Relaxed crystal structures

RbFe2OF5 (Imma), relaxed in r2SCAN+U:
{"group": "Imma", "cell": {"a": 7.442, "b": 6.99, "c": 10.76}, "sites": [["Rb", "4e", 0, 0.25, 0.6783], ["Fe", "4a", 0, 0, 0], ["Fe", "4c", 0.25, 0.25, 0.25], ["O", "4e", 0, 0.25, 0.9523], ["F", "4e", 0, 0.25, 0.3066], ["F", "16j", 0.2002, 0.048, 0.1334]]}

RbFe2OF5 (I41md), relaxed in r2SCAN+U:
{"group": "I4_1md", "cell": {"a": 7.22, "c": 10.483}, "sites": [["Rb", "4a", 0, 0, 0.365], ["Fe", "8b", 0, 0.2353, -0.0504], ["O", "4a", 0, 0, 0.005], ["F", "4a", 0, 0, 0.6417], ["F", "16c", 0.2089, 0.3095, 0.0624]]}

Fe(OH)F2 (I4122), relaxed in r2SCAN+U:
{"group": "I4_122", "cell": {"a": 7.412, "c": 10.474}, "sites": [["Fe", "8f", 0.0018, 0.25, 0.125], ["O", "8d", 0.1919, 0.1919, 0], ["H", "8d", 0.2838, 0.2838, 0], ["F", "8e", 0.8148, 0.1852, 0], ["F", "8c", 0, 0, 0.1838]]}

AgFeOF2 (P63/mmc), relaxed in r2SCAN+U:
{"group": "P6_3/mmc", "cell": {"a": 3.323, "c": 13.887}, "sites": [["Ag", "2a", 0, 0, 0], ["Fe", "2c", "1/3", "2/3", 0.25], ["O", "2b", 0, 0, 0.25], ["F", "4f", "1/3", "2/3", 0.1088]]}

HgFeOF2 (I4122), relaxed in r2SCAN+U:
{"group": "I4_122", "cell": {"a": 7.52, "c": 10.334}, "sites": [["Fe", "8f", 0.0042, 0.25, 0.125], ["O", "8d", 0.1844, 0.1844, 0], ["Hg", "8d", 0.3821, 0.3821, 0], ["F", "8e", 0.8109, 0.1891, 0], ["F", "8c", 0, 0, 0.1914]]}

HgFe2OF5 (I-4m2), relaxed in r2SCAN+U:
{"group": "I-4m2", "cell": {"a": 7.28, "c": 10.722}, "sites": [["Fe", "8i", 0.2418, 0, 0.1242], ["O", "4e", 0, 0, 0.1867], ["Hg", "4e", 0, 0, 0.3828], ["F", "4f", 0, 0.5, 0.9309], ["F", "8g", 0.1918, 0.1918, 0], ["F", "8h", 0.3137, 0.8137, 0.25]]}

Hg2Fe3O2F7 (C2/m), relaxed in r2SCAN+U:
{"group": "C2/m", "cell": {"a": 13.364, "b": 7.395, "c": 3.936, "beta": 91.38}, "sites": [["Fe", "4e", 0.25, 0.25, 0], ["Fe", "2b", 0, 0.5, 0], ["O", "4i", 0.2064, 0, 0.0126], ["Hg", "4i", 0.081, 0, 0.3395], ["F", "8j", 0.1033, 0.3185, -0.0027], ["F", "4f", 0.25, 0.25, 0.5], ["F", "2d", 0, 0.5, 0.5]]}

FeOF (P213), relaxed in r2SCAN+U:
{"group": "P2_13", "cell": {"a": 4.958}, "sites": [["Fe", "4a", 0.9718, 0.9718, 0.9718], ["O", "4a", 0.3432, 0.3432, 0.3432], ["F", "4a", 0.6597, 0.6597, 0.6597]]}

AgFeOF2 (F222), relaxed in r2SCAN+U:
{"group": "F222", "cell": {"a": 10.107, "b": 10.359, "c": 10.363}, "sites": [["Ag", "16k", 0.1131, 0.0934, 0.1077], ["Fe", "16k", 0.1374, 0.117, 0.6229], ["O", "8e", 0.2923, 0, 0], ["O", "8i", 0.25, 0.5615, 0.25], ["F", "8f", 0, 0.3019, 0], ["F", "8g", 0, 0, 0.3086], ["F", "8h", 0.25, 0.25, 0.5413], ["F", "8j", 0.5453, 0.25, 0.25]]}

Ag3FeOF4 (Pc), relaxed in r2SCAN+U:
{"group": "Pc", "cell": {"a": 12.733, "b": 3.176, "c": 5.959, "beta": 94.55}, "sites": [["Ag", "2a", 0, 0.0955, 0], ["Ag", "2a", 0.2281, 0.106, 0.6352], ["Ag", "2a", 0.7676, 0.126, 0.3422], ["Fe", "2a", 0.4984, 0.2915, 0.9691], ["O", "2a", 0.4987, 0.1921, 0.293], ["F", "2a", 0.1148, 0.437, 0.3212], ["F", "2a", 0.3451, 0.3506, 0.9637], ["F", "2a", 0.6517, 0.3508, 0.0156], ["F", "2a", 0.8838, 0.3964, 0.6662]]}

Hg2Fe3O2F7 (C2/m), relaxed in PBE+U:
{"group": "C2/m", "cell": {"a": 13.586, "b": 7.492, "c": 3.998, "beta": 90.59}, "sites": [["Fe", "4e", 0.25, 0.25, 0], ["Fe", "2b", 0, 0.5, 0], ["O", "4i", 0.2069, 0, 0.0161], ["Hg", "4i", 0.0809, 0, 0.3387], ["F", "8j", 0.1032, 0.3189, -0.0023], ["F", "4f", 0.25, 0.25, 0.5], ["F", "2d", 0, 0.5, 0.5]]}
